Relaxed structures from a DFT study of interstitial Si at the Si core of the basal 30° Shockley partial in SiC (P63mc)

They can include metastable forms and reference structures, such as a clean host or a free molecule. Learned potentials proposed many of the starting structures, and made any amorphous part.

The defect in the dipole's cell (C448Si449, charge +1, net moment 1 μB), relaxed in r2SCAN:
897
Lattice="19.1785 -20.1684 -0.681 18.2296 20.1684 0.7312 0 0 12.3107" pbc="T T T"
Si 11.866 0.266 0.045
Si 20.774 -2.195 0.128
C 15.385 -0.327 0.082
C 17.287 -17.95 0.208
Si 20.845 -17.332 0.205
C 20.876 -5.357 0.234
Si 19.083 -4.729 0.223
C 19.021 -2.833 0.153
C 24.377 -2.805 0.165
Si 15.476 -2.216 0.188
Si 26.096 -2.071 0.224
C 15.561 -15.425 0.295
C 20.892 -15.442 0.255
Si 19.119 -14.807 0.266
C 19.141 -12.912 0.293
C 24.501 -12.932 0.314
Si 15.587 -12.282 0.328
Si 20.924 -12.293 0.292
C 15.591 -10.4 0.324
C 20.927 -10.401 0.3
Si 17.365 -9.771 0.3
Si 22.706 -9.773 0.32
C 17.355 -7.879 0.279
C 22.693 -7.87 0.311
Si 15.575 -7.259 0.295
Si 20.904 -7.25 0.277
C 15.552 -5.374 0.266
Si 13.773 -4.754 0.309
Si 24.453 -4.714 0.262
C 13.731 -2.861 0.273
Si 10.248 -2.317 0.337
C 13.809 -12.895 0.367
C 10.257 -10.389 0.427
C 26.286 -10.415 0.385
Si 12.036 -9.771 0.376
C 12.031 -7.89 0.355
Si 10.252 -7.284 0.417
Si 26.268 -7.266 0.402
C 10.248 -5.413 0.421
C 26.255 -5.362 0.372
Si 28.072 -9.784 0.456
C 28.066 -7.87 0.485
Si 8.48 -4.784 0.497
C 8.487 -2.906 0.538
C 31.697 -5.353 0.618
Si 29.927 -4.71 0.573
Si 8.67 0.247 0.594
C 3.232 -2.845 0.677
C 30.058 -2.806 0.713
Si 5.008 -2.222 0.657
Si 31.854 -2.182 0.764
C 5.083 -0.328 0.755
Si 3.337 0.313 0.787
C 31.929 -0.284 0.876
Si 35.453 0.329 0.863
C 3.433 2.202 0.881
Si 7.054 2.785 0.942
Si 30.204 0.39 0.96
C 8.85 2.114 0.992
C 30.228 2.272 1.049
Si 33.759 2.858 0.98
C 7.092 4.683 0.999
Si 5.306 5.333 0.967
Si 7.112 7.849 1.042
Si 28.493 2.981 1.148
Si 10.698 5.295 1.124
Si 32.027 5.388 1.078
C 10.691 7.21 1.127
C 28.496 4.832 1.164
Si 26.714 5.426 1.236
C 26.71 7.3 1.229
Si 12.475 7.849 1.211
Si 28.49 7.909 1.172
C 12.469 9.749 1.224
Si 24.928 10.401 1.228
C 24.931 12.281 1.224
C 24.994 2.268 1.307
C 12.497 4.685 1.259
C 23.181 4.759 1.316
Si 16.074 5.353 1.327
Si 21.401 5.378 1.338
C 16.052 7.248 1.286
C 21.384 7.268 1.308
Si 17.828 7.878 1.306
Si 23.154 7.9 1.282
C 17.821 9.766 1.297
C 23.151 9.777 1.266
Si 14.254 10.387 1.269
Si 19.6 10.4 1.295
C 14.264 12.289 1.293
C 19.611 12.292 1.305
Si 12.487 12.916 1.261
Si 17.838 12.914 1.317
Si 23.163 12.909 1.273
C 23.18 14.791 1.306
Si 21.419 15.431 1.346
Si 25.058 0.381 1.423
C 14.337 2.192 1.419
C 19.698 2.221 1.419
Si 12.522 2.787 1.353
Si 17.909 2.842 1.421
Si 23.215 2.877 1.361
C 17.862 4.73 1.355
C 17.87 14.803 1.354
Si 16.105 15.438 1.361
C 16.18 17.334 1.443
Si 17.958 17.966 1.443
C 23.331 -0.291 1.504
Si 19.787 0.328 1.523
C 18.028 19.862 1.514
C 18.043 -0.318 1.566
Si 14.443 0.301 1.596
C 19.943 -17.957 1.732
C 16.373 -2.845 1.727
C 21.698 -2.823 1.681
Si 18.122 -2.207 1.677
Si 23.46 -2.178 1.677
C 12.657 -0.35 1.692
Si 18.182 -17.323 1.753
C 18.223 -15.435 1.801
Si 16.455 -14.798 1.832
Si 21.796 -14.817 1.802
C 21.818 -12.919 1.829
Si 18.253 -12.288 1.836
C 18.256 -10.401 1.838
Si 20.032 -9.771 1.834
C 14.69 -7.879 1.843
C 20.019 -7.876 1.816
Si 18.236 -7.254 1.81
C 18.209 -5.366 1.772
C 23.565 -5.342 1.802
Si 16.426 -4.738 1.787
Si 21.76 -4.722 1.763
C 27.208 -2.725 1.764
Si 12.82 -2.232 1.805
C 16.473 -12.908 1.858
Si 12.926 -12.268 1.916
Si 23.605 -12.303 1.85
C 12.926 -10.393 1.907
C 23.604 -10.407 1.865
Si 14.7 -9.768 1.866
Si 25.386 -9.781 1.916
C 25.372 -7.873 1.924
Si 12.909 -7.264 1.881
Si 23.583 -7.243 1.853
C 12.889 -5.378 1.864
Si 11.11 -4.757 1.943
Si 27.189 -4.67 1.887
Si 9.365 -9.772 1.975
C 9.363 -7.898 1.962
Si 7.591 -7.275 2.023
Si 28.967 -7.228 2.043
C 7.601 -5.401 2.047
C 11.062 -2.831 1.951
C 28.979 -5.312 2.065
Si 5.844 -4.75 2.11
Si 7.669 -2.259 2.12
Si 32.604 -4.722 2.19
C 5.883 -2.857 2.17
Si 2.367 -2.208 2.23
Si 29.082 -2.144 2.185
C 7.832 -0.367 2.198
C 32.685 -2.825 2.292
Si 34.477 -2.196 2.307
C 2.436 -0.313 2.305
Si 0.687 0.322 2.333
Si 6.033 0.287 2.283
Si 27.643 0.552 2.347
C 34.552 -0.3 2.393
Si 32.799 0.342 2.437
C 6.131 2.174 2.449
Si 4.351 2.818 2.436
C 29.292 -0.277 2.476
C 32.863 2.23 2.516
C 4.398 4.711 2.491
Si 9.782 2.726 2.621
Si 31.113 2.881 2.587
C 9.793 4.645 2.627
C 31.135 4.764 2.624
Si 8.003 5.305 2.562
C 8.01 7.216 2.586
C 27.622 2.37 2.705
Si 29.376 5.425 2.697
C 29.379 7.3 2.704
Si 9.794 7.844 2.656
C 9.789 9.752 2.685
Si 25.853 2.929 2.816
C 25.83 4.797 2.792
Si 13.394 5.33 2.801
Si 24.054 5.403 2.839
C 13.376 7.232 2.765
C 24.044 7.285 2.818
Si 15.155 7.867 2.814
Si 20.493 7.888 2.846
Si 25.819 7.908 2.775
C 15.147 9.761 2.814
C 20.488 9.772 2.832
C 25.817 9.779 2.758
Si 11.572 10.39 2.752
Si 16.929 10.395 2.834
Si 22.265 10.404 2.811
C 11.572 12.302 2.782
C 22.273 12.291 2.814
Si 15.163 12.915 2.843
Si 20.502 12.915 2.845
C 11.606 2.137 2.896
C 22.348 2.236 2.916
Si 15.233 2.827 2.947
Si 20.566 2.855 2.942
C 15.189 4.716 2.866
C 20.524 4.74 2.888
Si 18.742 5.365 2.887
C 18.721 7.258 2.851
C 16.939 12.292 2.851
C 15.194 14.808 2.882
C 20.527 14.801 2.88
Si 18.764 15.436 2.903
C 26.046 -0.246 2.959
Si 22.424 0.344 3.024
C 17.031 2.21 2.969
C 18.819 17.33 2.969
C 15.392 -0.332 3.125
C 20.681 -0.308 3.075
Si 17.134 0.315 3.079
C 19.021 -2.833 3.225
C 24.428 -2.789 3.229
Si 20.776 -2.197 3.193
Si 26.22 -2.118 3.235
C 17.285 -17.951 3.284
Si 20.847 -17.332 3.281
C 20.893 -15.442 3.332
Si 19.12 -14.807 3.343
C 15.552 -5.375 3.341
C 20.875 -5.359 3.305
Si 19.083 -4.729 3.297
Si 24.462 -4.698 3.334
C 13.731 -2.866 3.33
Si 15.474 -2.22 3.252
Si 11.788 0.256 3.294
C 15.562 -15.426 3.371
C 13.81 -12.895 3.444
C 19.141 -12.912 3.37
C 24.5 -12.928 3.392
Si 15.588 -12.282 3.403
Si 20.925 -12.293 3.369
C 15.59 -10.4 3.399
C 20.926 -10.402 3.376
Si 17.365 -9.771 3.377
Si 22.706 -9.774 3.395
C 12.032 -7.89 3.432
C 17.354 -7.879 3.354
C 22.69 -7.872 3.383
Si 15.575 -7.26 3.372
Si 20.903 -7.251 3.351
C 26.271 -5.304 3.416
Si 13.774 -4.756 3.381
C 10.257 -10.387 3.505
C 26.289 -10.415 3.46
Si 12.036 -9.77 3.452
Si 28.07 -9.772 3.532
Si 10.252 -7.285 3.485
Si 26.276 -7.224 3.462
C 10.247 -5.415 3.492
C 28.063 -7.853 3.561
Si 8.477 -4.79 3.587
C 8.475 -2.917 3.649
Si 10.227 -2.316 3.598
C 31.675 -5.343 3.697
Si 29.897 -4.692 3.652
C 3.236 -2.845 3.749
Si 5.011 -2.221 3.727
C 29.94 -2.793 3.751
Si 31.769 -2.178 3.816
C 5.093 -0.327 3.798
Si 3.342 0.312 3.844
Si 8.596 0.263 3.844
Si 35.449 0.328 3.938
C 31.878 -0.284 3.96
Si 30.12 0.362 4.03
C 3.437 2.202 3.956
Si 7.04 2.801 4.027
Si 5.303 5.339 4.046
C 8.815 2.138 4.088
C 30.214 2.249 4.122
Si 33.758 2.857 4.054
C 7.085 4.693 4.078
Si 7.113 7.85 4.118
C 10.218 -0.507 4.161
Si 28.479 2.93 4.232
C 28.489 4.804 4.246
Si 10.7 5.296 4.199
Si 32.028 5.388 4.153
C 10.692 7.212 4.203
C 12.502 4.69 4.331
Si 26.716 5.423 4.313
C 26.712 7.299 4.307
Si 12.474 7.853 4.287
Si 28.489 7.912 4.25
C 12.465 9.757 4.301
C 23.152 9.778 4.344
Si 14.251 10.392 4.346
Si 24.928 10.402 4.305
C 24.932 12.282 4.301
Si 12.475 12.926 4.339
Si 23.163 12.909 4.348
C 24.992 2.269 4.372
Si 12.535 2.797 4.425
Si 23.215 2.875 4.432
C 17.86 4.729 4.433
C 23.18 4.759 4.392
Si 16.072 5.352 4.405
Si 21.401 5.379 4.414
C 16.051 7.248 4.364
C 21.384 7.268 4.386
Si 17.827 7.879 4.384
Si 23.154 7.901 4.359
C 17.82 9.767 4.375
Si 19.599 10.401 4.373
C 14.255 12.295 4.371
C 19.609 12.293 4.384
Si 17.835 12.916 4.396
C 17.864 14.805 4.432
C 23.181 14.792 4.379
Si 16.096 15.44 4.438
Si 21.421 15.431 4.421
Si 25.093 0.382 4.462
C 14.354 2.194 4.492
C 19.694 2.22 4.496
Si 17.905 2.84 4.498
C 16.162 17.335 4.512
Si 17.949 17.966 4.517
C 18.023 -0.317 4.643
C 23.341 -0.285 4.558
Si 19.774 0.326 4.596
C 18.024 19.862 4.592
C 21.689 -2.822 4.739
Si 18.114 -2.207 4.75
Si 23.447 -2.175 4.711
C 12.843 -0.365 4.748
Si 14.529 0.3 4.658
C 19.946 -17.958 4.808
Si 18.183 -17.324 4.828
C 18.206 -5.365 4.847
Si 21.757 -4.722 4.83
C 16.362 -2.841 4.803
C 18.223 -15.435 4.878
Si 16.455 -14.798 4.908
Si 21.793 -14.813 4.88
C 16.473 -12.907 4.935
C 21.816 -12.917 4.907
Si 18.253 -12.288 4.914
Si 23.604 -12.303 4.928
C 18.255 -10.401 4.915
C 23.603 -10.406 4.942
Si 14.705 -9.774 4.944
Si 20.032 -9.772 4.911
C 14.701 -7.892 4.921
C 20.018 -7.876 4.892
Si 18.235 -7.254 4.887
Si 23.581 -7.246 4.92
C 12.923 -5.417 4.942
C 23.555 -5.348 4.864
Si 16.421 -4.736 4.864
C 27.176 -2.73 4.853
Si 12.866 -2.259 4.879
Si 12.926 -12.267 4.992
C 12.927 -10.392 4.984
Si 25.386 -9.779 4.983
C 9.366 -7.89 5.04
C 25.371 -7.871 4.978
Si 12.926 -7.284 4.959
Si 11.15 -4.837 5.018
Si 27.172 -4.668 4.966
C 11.163 -3.008 5.02
Si 9.366 -9.768 5.053
Si 7.59 -7.277 5.102
Si 28.961 -7.22 5.124
C 7.593 -5.405 5.128
C 28.966 -5.306 5.152
Si 5.834 -4.756 5.188
C 5.851 -2.87 5.25
Si 7.606 -2.251 5.202
Si 32.587 -4.718 5.263
C 32.65 -2.822 5.342
Si 2.374 -2.208 5.304
Si 29.014 -2.133 5.282
C 7.619 -0.358 5.299
Si 34.458 -2.195 5.37
C 2.454 -0.312 5.38
Si 0.695 0.321 5.407
Si 5.936 0.303 5.374
C 29.177 -0.252 5.544
C 34.547 -0.3 5.461
Si 32.798 0.342 5.493
C 6.106 2.188 5.53
Si 4.34 2.831 5.516
C 32.861 2.231 5.587
Si 31.111 2.881 5.647
C 4.391 4.719 5.569
Si 8.005 5.306 5.638
Si 9.801 2.739 5.689
C 9.798 4.652 5.704
C 31.135 4.764 5.695
C 8.01 7.217 5.663
Si 9.794 7.846 5.733
C 27.59 2.368 5.782
Si 29.376 5.426 5.764
C 13.374 7.232 5.842
C 29.379 7.3 5.778
C 9.787 9.756 5.761
C 25.817 9.781 5.836
Si 11.569 10.396 5.83
C 10.245 -0.515 5.899
Si 25.835 2.942 5.882
C 15.187 4.716 5.947
C 25.824 4.805 5.868
Si 13.392 5.328 5.881
Si 24.05 5.407 5.915
C 18.721 7.258 5.928
C 24.043 7.288 5.896
Si 15.154 7.868 5.891
Si 20.493 7.888 5.923
Si 25.819 7.908 5.851
C 15.144 9.763 5.89
C 20.488 9.773 5.909
Si 16.927 10.396 5.912
Si 22.265 10.404 5.888
C 11.566 12.308 5.862
C 16.935 12.294 5.929
C 22.274 12.292 5.892
Si 15.157 12.918 5.921
Si 20.503 12.916 5.922
C 25.924 -0.267 6.011
C 11.637 2.155 5.955
C 22.347 2.236 5.99
Si 15.23 2.826 6.027
Si 20.566 2.854 6.018
C 20.524 4.74 5.965
Si 18.742 5.365 5.964
C 15.184 14.812 5.959
C 20.529 14.802 5.956
Si 18.765 15.437 5.978
C 18.822 17.332 6.04
C 20.679 -0.309 6.143
Si 22.422 0.344 6.08
Si 27.589 0.547 6.142
C 17.029 2.21 6.051
Si 26.09 -2.135 6.225
C 15.385 -0.328 6.237
Si 11.866 0.266 6.201
Si 17.131 0.315 6.178
C 19.016 -2.835 6.296
C 24.34 -2.809 6.271
Si 15.476 -2.217 6.343
Si 20.766 -2.198 6.255
C 17.284 -17.95 6.358
Si 20.845 -17.331 6.36
C 15.56 -15.425 6.447
C 20.892 -15.442 6.41
Si 19.119 -14.807 6.421
C 19.141 -12.912 6.448
Si 20.924 -12.293 6.447
C 17.355 -7.878 6.434
Si 20.903 -7.251 6.426
C 15.553 -5.374 6.422
C 20.875 -5.359 6.378
Si 19.082 -4.73 6.372
Si 24.433 -4.714 6.398
C 13.732 -2.861 6.428
C 13.809 -12.895 6.52
C 24.501 -12.932 6.469
Si 15.587 -12.282 6.482
C 15.591 -10.4 6.48
C 20.926 -10.402 6.454
C 26.286 -10.414 6.534
Si 12.036 -9.771 6.531
Si 17.366 -9.771 6.455
Si 22.706 -9.774 6.472
C 12.031 -7.89 6.51
C 22.691 -7.871 6.457
Si 15.576 -7.259 6.45
Si 26.262 -7.254 6.523
C 26.234 -5.357 6.462
Si 13.773 -4.754 6.464
Si 10.248 -2.318 6.493
C 10.257 -10.389 6.582
Si 28.069 -9.775 6.609
C 28.058 -7.857 6.639
Si 10.252 -7.284 6.573
C 10.248 -5.413 6.577
Si 8.48 -4.784 6.653
Si 29.881 -4.681 6.739
C 8.488 -2.906 6.694
Si 8.67 0.247 6.75
C 31.667 -5.335 6.78
C 3.233 -2.845 6.832
Si 5.008 -2.222 6.812
C 29.933 -2.776 6.851
Si 31.791 -2.177 6.885
C 5.083 -0.328 6.91
Si 3.337 0.313 6.941
C 31.906 -0.282 7.021
Si 35.447 0.329 7.008
C 3.433 2.203 7.036
Si 30.176 0.381 7.082
C 8.85 2.114 7.147
Si 7.054 2.785 7.097
Si 33.756 2.857 7.127
Si 5.306 5.333 7.122
C 30.216 2.267 7.186
C 7.092 4.683 7.154
Si 32.027 5.388 7.227
Si 7.112 7.85 7.194
Si 28.484 2.976 7.298
C 28.492 4.829 7.319
Si 10.698 5.296 7.279
C 10.691 7.212 7.281
Si 28.489 7.909 7.327
C 24.98 2.285 7.443
C 12.497 4.685 7.414
Si 26.712 5.426 7.39
C 16.053 7.249 7.44
C 26.71 7.3 7.385
Si 12.473 7.855 7.364
Si 23.154 7.9 7.438
C 12.464 9.759 7.377
C 23.151 9.777 7.422
Si 14.249 10.394 7.424
Si 24.928 10.401 7.383
C 14.252 12.298 7.449
C 24.932 12.281 7.38
Si 12.471 12.932 7.418
Si 23.163 12.909 7.428
Si 25.013 0.41 7.521
Si 12.522 2.787 7.508
Si 23.205 2.884 7.51
C 17.863 4.729 7.51
C 23.176 4.763 7.47
Si 16.074 5.353 7.482
Si 21.398 5.381 7.493
C 21.383 7.269 7.463
Si 17.828 7.879 7.46
C 17.82 9.767 7.451
Si 19.6 10.401 7.45
C 19.609 12.293 7.46
Si 17.836 12.916 7.471
C 17.865 14.805 7.506
C 23.181 14.791 7.461
Si 16.099 15.44 7.51
Si 21.42 15.431 7.5
C 23.302 -0.292 7.644
C 14.337 2.192 7.575
C 19.699 2.219 7.573
Si 17.91 2.841 7.576
C 16.166 17.336 7.571
Si 17.951 17.967 7.585
C 18.044 -0.319 7.72
Si 19.787 0.325 7.675
C 18.023 19.862 7.663
C 26.741 -2.882 7.823
C 21.654 -2.83 7.817
Si 18.125 -2.208 7.829
Si 23.385 -2.183 7.763
C 12.658 -0.35 7.848
Si 14.444 0.301 7.752
C 19.942 -17.957 7.885
Si 18.18 -17.323 7.905
C 18.212 -5.365 7.926
C 23.552 -5.348 7.948
Si 16.427 -4.738 7.942
Si 21.747 -4.728 7.911
C 16.376 -2.845 7.881
C 18.222 -15.436 7.955
Si 16.454 -14.798 7.985
Si 21.795 -14.818 7.957
C 16.473 -12.908 8.012
C 21.816 -12.92 7.985
Si 18.253 -12.288 7.991
Si 23.603 -12.305 8.005
C 18.257 -10.401 7.993
C 23.6 -10.41 8.019
Si 14.7 -9.768 8.021
Si 20.033 -9.771 7.989
C 14.691 -7.879 7.999
C 20.022 -7.874 7.971
Si 12.91 -7.264 8.037
Si 18.238 -7.253 7.965
Si 23.579 -7.251 7.998
C 12.89 -5.378 8.02
Si 27.08 -4.755 8.035
Si 12.821 -2.232 7.961
Si 12.926 -12.269 8.07
C 12.927 -10.394 8.062
Si 9.365 -9.772 8.13
Si 25.382 -9.788 8.059
C 9.363 -7.898 8.117
C 25.365 -7.886 8.053
Si 11.11 -4.757 8.099
C 11.063 -2.831 8.106
Si 7.591 -7.275 8.178
Si 28.954 -7.219 8.202
C 7.6 -5.401 8.203
C 28.936 -5.286 8.232
Si 5.843 -4.75 8.265
Si 32.608 -4.718 8.337
C 5.882 -2.857 8.325
Si 7.669 -2.259 8.276
C 32.702 -2.817 8.406
Si 2.365 -2.208 8.381
Si 34.487 -2.194 8.436
C 7.831 -0.367 8.353
Si 6.033 0.287 8.438
Si 29.373 -2.066 8.522
C 2.434 -0.313 8.458
C 34.555 -0.298 8.539
Si 0.685 0.322 8.484
Si 27.647 0.535 8.495
Si 32.805 0.349 8.579
C 6.13 2.174 8.605
Si 4.35 2.818 8.591
C 4.397 4.711 8.646
C 29.347 -0.214 8.663
C 32.863 2.235 8.662
Si 31.113 2.888 8.725
Si 8.002 5.305 8.716
C 8.009 7.217 8.74
Si 9.782 2.726 8.776
C 9.792 4.645 8.782
C 31.135 4.767 8.772
Si 29.375 5.426 8.849
Si 9.793 7.844 8.809
C 9.787 9.752 8.837
C 27.685 -2.611 8.91
C 27.619 2.356 8.861
C 25.829 4.793 8.946
C 13.376 7.232 8.917
C 29.378 7.3 8.858
Si 25.819 7.907 8.93
C 25.816 9.778 8.914
Si 11.568 10.394 8.907
C 11.563 12.31 8.941
Si 25.849 2.923 8.965
C 15.189 4.716 9.021
C 20.524 4.74 9.044
Si 13.394 5.33 8.955
Si 18.741 5.365 9.042
Si 24.053 5.402 8.994
C 18.721 7.258 9.005
C 24.044 7.284 8.973
Si 15.155 7.867 8.967
Si 20.493 7.888 9.001
C 15.147 9.761 8.966
C 20.488 9.772 8.987
Si 16.93 10.395 8.988
Si 22.265 10.404 8.966
C 16.94 12.292 9.005
C 22.272 12.291 8.969
Si 15.163 12.916 8.996
Si 20.502 12.915 8.999
C 15.197 14.809 9.034
C 20.527 14.801 9.033
Si 25.823 -1.99 9.122
C 25.965 -0.174 9.054
C 11.606 2.137 9.051
C 17.032 2.209 9.125
C 22.35 2.236 9.072
Si 15.234 2.827 9.102
Si 20.567 2.854 9.098
Si 18.763 15.437 9.055
C 18.815 17.331 9.115
C 20.679 -0.309 9.234
Si 17.137 0.314 9.236
Si 22.418 0.344 9.18
C 15.395 -0.332 9.282
C 17.285 -17.95 9.437
Si 20.845 -17.333 9.435
C 19.019 -2.834 9.384
C 24.24 -2.816 9.393
Si 15.478 -2.22 9.408
Si 20.77 -2.197 9.354
Si 11.788 0.256 9.449
C 15.561 -15.425 9.525
C 20.892 -15.443 9.487
Si 19.119 -14.807 9.498
C 19.141 -12.913 9.526
C 24.498 -12.929 9.547
Si 20.924 -12.293 9.525
C 20.927 -10.401 9.532
Si 17.366 -9.771 9.532
C 17.356 -7.878 9.51
C 22.694 -7.87 9.541
Si 15.576 -7.259 9.528
Si 20.905 -7.25 9.509
C 15.554 -5.375 9.496
C 20.877 -5.356 9.465
Si 13.775 -4.756 9.537
Si 19.083 -4.729 9.455
Si 24.424 -4.728 9.493
C 13.733 -2.866 9.485
C 13.809 -12.895 9.599
Si 15.588 -12.282 9.558
C 15.591 -10.4 9.554
C 26.284 -10.414 9.615
Si 12.036 -9.771 9.607
Si 22.707 -9.775 9.552
C 12.032 -7.891 9.587
Si 10.252 -7.285 9.641
Si 26.251 -7.287 9.607
C 10.247 -5.416 9.647
C 26.216 -5.397 9.567
C 10.257 -10.387 9.66
Si 28.07 -9.784 9.685
C 28.059 -7.869 9.717
Si 8.477 -4.79 9.742
Si 29.936 -4.694 9.816
C 8.475 -2.917 9.804
Si 10.227 -2.316 9.753
C 31.701 -5.356 9.851
C 3.232 -2.844 9.903
Si 5.009 -2.221 9.881
C 30.211 -2.792 9.982
Si 31.934 -2.171 10
C 5.092 -0.327 9.953
Si 3.341 0.312 9.998
Si 8.595 0.262 9.999
C 31.93 -0.271 10.124
Si 35.453 0.329 10.09
C 3.435 2.202 10.11
Si 30.186 0.421 10.198
C 8.815 2.138 10.243
Si 7.04 2.801 10.182
Si 33.758 2.858 10.207
C 7.084 4.693 10.233
Si 5.302 5.338 10.201
C 10.218 -0.507 10.316
C 30.234 2.285 10.277
Si 32.028 5.388 10.306
Si 7.111 7.849 10.273
Si 28.484 2.933 10.384
C 28.49 4.805 10.398
Si 10.7 5.295 10.353
C 10.692 7.21 10.357
Si 12.475 7.85 10.439
Si 28.488 7.911 10.405
C 24.994 2.274 10.534
C 12.503 4.689 10.485
C 23.18 4.759 10.548
Si 26.715 5.419 10.469
C 16.052 7.247 10.518
C 21.384 7.268 10.541
C 26.711 7.296 10.462
Si 17.828 7.878 10.538
Si 23.154 7.899 10.515
C 12.469 9.751 10.451
C 17.821 9.766 10.529
C 23.152 9.777 10.499
Si 14.255 10.388 10.5
Si 19.6 10.4 10.528
Si 24.928 10.402 10.46
C 14.265 12.288 10.524
C 19.61 12.292 10.538
C 24.932 12.282 10.456
Si 12.488 12.917 10.493
Si 17.837 12.915 10.549
Si 23.163 12.909 10.503
C 23.18 14.792 10.534
Si 25.078 0.397 10.633
C 14.354 2.194 10.647
Si 12.535 2.797 10.58
Si 23.215 2.876 10.591
C 17.861 4.728 10.589
Si 16.073 5.351 10.56
Si 21.401 5.378 10.57
C 17.869 14.804 10.585
Si 16.104 15.439 10.589
Si 21.419 15.431 10.575
C 23.337 -0.282 10.726
C 19.697 2.219 10.653
Si 17.907 2.839 10.655
C 16.169 17.337 10.657
Si 17.953 17.966 10.667
C 18.027 19.862 10.744
Si 27.374 -2.739 10.775
C 18.027 -0.317 10.802
Si 14.53 0.3 10.813
Si 19.779 0.325 10.759
C 21.671 -2.822 10.922
Si 18.119 -2.206 10.912
Si 23.412 -2.165 10.919
C 12.843 -0.365 10.904
C 19.945 -17.958 10.964
Si 18.181 -17.325 10.985
C 18.222 -15.436 11.034
Si 21.792 -14.814 11.035
Si 18.236 -7.253 11.044
C 18.208 -5.364 11.006
C 23.553 -5.344 11.04
Si 16.422 -4.736 11.021
Si 21.75 -4.721 11
C 16.365 -2.841 10.961
Si 12.866 -2.259 11.034
Si 16.454 -14.799 11.064
C 16.472 -12.907 11.091
C 21.815 -12.918 11.063
Si 12.926 -12.268 11.148
Si 18.252 -12.288 11.069
Si 23.603 -12.304 11.084
C 12.928 -10.393 11.139
C 18.256 -10.401 11.071
C 23.602 -10.408 11.099
Si 14.705 -9.774 11.099
Si 20.033 -9.771 11.068
Si 25.384 -9.786 11.147
C 14.701 -7.892 11.076
C 20.02 -7.874 11.05
Si 12.926 -7.284 11.114
Si 23.58 -7.249 11.086
C 12.923 -5.417 11.097
Si 27.188 -4.938 11.132
Si 9.366 -9.768 11.208
C 9.366 -7.89 11.196
C 25.37 -7.879 11.153
Si 11.15 -4.837 11.172
C 11.163 -3.008 11.175
Si 7.59 -7.277 11.258
Si 28.994 -7.275 11.277
C 7.592 -5.405 11.283
C 29.023 -5.382 11.305
Si 5.833 -4.756 11.343
Si 32.621 -4.723 11.421
C 5.849 -2.87 11.404
Si 7.605 -2.251 11.357
C 32.741 -2.825 11.535
Si 2.372 -2.208 11.461
Si 34.508 -2.196 11.544
Si 29.376 -2.04 11.502
C 7.619 -0.358 11.454
C 2.453 -0.313 11.535
Si 5.935 0.303 11.529
C 34.57 -0.299 11.624
Si 0.695 0.32 11.563
C 29.273 -0.185 11.724
Si 32.826 0.35 11.662
C 6.106 2.188 11.685
C 32.87 2.236 11.748
Si 4.339 2.83 11.671
C 4.391 4.718 11.725
Si 9.801 2.739 11.844
Si 31.121 2.892 11.814
Si 8.004 5.306 11.794
C 8.009 7.217 11.819
C 27.605 2.371 11.936
C 9.798 4.652 11.859
C 31.138 4.77 11.855
Si 29.377 5.427 11.919
C 29.379 7.301 11.932
Si 9.794 7.842 11.888
C 9.79 9.749 11.916
Si 25.845 2.934 12.048
C 25.826 4.799 12.027
Si 13.392 5.327 12.036
C 13.374 7.23 11.997
Si 15.154 7.865 12.046
Si 25.819 7.908 12.007
C 15.147 9.758 12.045
C 25.817 9.78 11.991
Si 11.58 10.377 11.985
Si 22.265 10.404 12.044
C 11.592 12.278 12.016
C 22.274 12.292 12.047
C 10.245 -0.515 12.054
C 11.637 2.155 12.11
C 15.188 4.715 12.102
C 20.526 4.74 12.121
Si 18.742 5.365 12.12
Si 24.052 5.404 12.072
C 18.721 7.258 12.083
C 24.044 7.286 12.051
Si 20.494 7.887 12.078
C 20.489 9.772 12.065
Si 16.931 10.393 12.067
C 16.942 12.289 12.083
Si 15.167 12.911 12.075
Si 20.503 12.915 12.078
C 15.205 14.803 12.114
C 20.529 14.802 12.112
Si 18.766 15.437 12.134
C 25.945 -0.24 12.174
C 17.029 2.21 12.207
C 22.353 2.237 12.152
Si 15.23 2.826 12.183
Si 20.569 2.854 12.176
C 18.819 17.332 12.197
C 20.689 -0.307 12.31
Si 17.132 0.316 12.334
Si 22.433 0.347 12.257
Si 27.624 0.554 12.302
